Relaxed crystal structures

LuCoIr2B2 (Cmmm), relaxed in r2SCAN:
{"group": "Cmmm", "cell": {"a": 5.412, "b": 8.927, "c": 3.024}, "sites": [["Lu", "2a", 0, 0, 0], ["Co", "2c", 0.5, 0, 0.5], ["Ir", "4f", 0.25, 0.25, 0.5], ["B", "4i", 0, 0.3495, 0]]}

CsIr2B2 (I4/mmm), relaxed in r2SCAN:
{"group": "I4/mmm", "cell": {"a": 3.962, "c": 13.179}, "sites": [["Cs", "2a", 0, 0, 0], ["Ir", "4d", 0, 0.5, 0.25], ["B", "4e", 0, 0, 0.2994]]}

RbIr2B2 (I4/mmm), relaxed in r2SCAN:
{"group": "I4/mmm", "cell": {"a": 3.953, "c": 12.379}, "sites": [["Rb", "2a", 0, 0, 0], ["Ir", "4d", 0, 0.5, 0.25], ["B", "4e", 0, 0, 0.3033]]}

KIr2B2 (I4/mmm), relaxed in r2SCAN:
{"group": "I4/mmm", "cell": {"a": 3.944, "c": 11.705}, "sites": [["K", "2a", 0, 0, 0], ["Ir", "4d", 0, 0.5, 0.25], ["B", "4e", 0, 0, 0.3073]]}

NaIr2B2 (I4/mmm), relaxed in r2SCAN:
{"group": "I4/mmm", "cell": {"a": 3.923, "c": 10.153}, "sites": [["Na", "2a", 0, 0, 0], ["Ir", "4d", 0, 0.5, 0.25], ["B", "4e", 0, 0, 0.3188]]}

KIr2SiB (I4mm), relaxed in r2SCAN:
{"group": "I4mm", "cell": {"a": 4.005, "c": 12.264}, "sites": [["K", "2a", 0, 0, 0], ["Ir", "4b", 0, 0.5, 0.2346], ["B", "2a", 0, 0, 0.6863], ["Si", "2a", 0, 0, 0.335]]}

KIr2BeB (I4mm), relaxed in r2SCAN:
{"group": "I4mm", "cell": {"a": 4.017, "c": 11.572}, "sites": [["K", "2a", 0, 0, 0], ["Ir", "4b", 0, 0.5, 0.2443], ["B", "2a", 0, 0, 0.6996], ["Be", "2a", 0, 0, 0.3175]]}
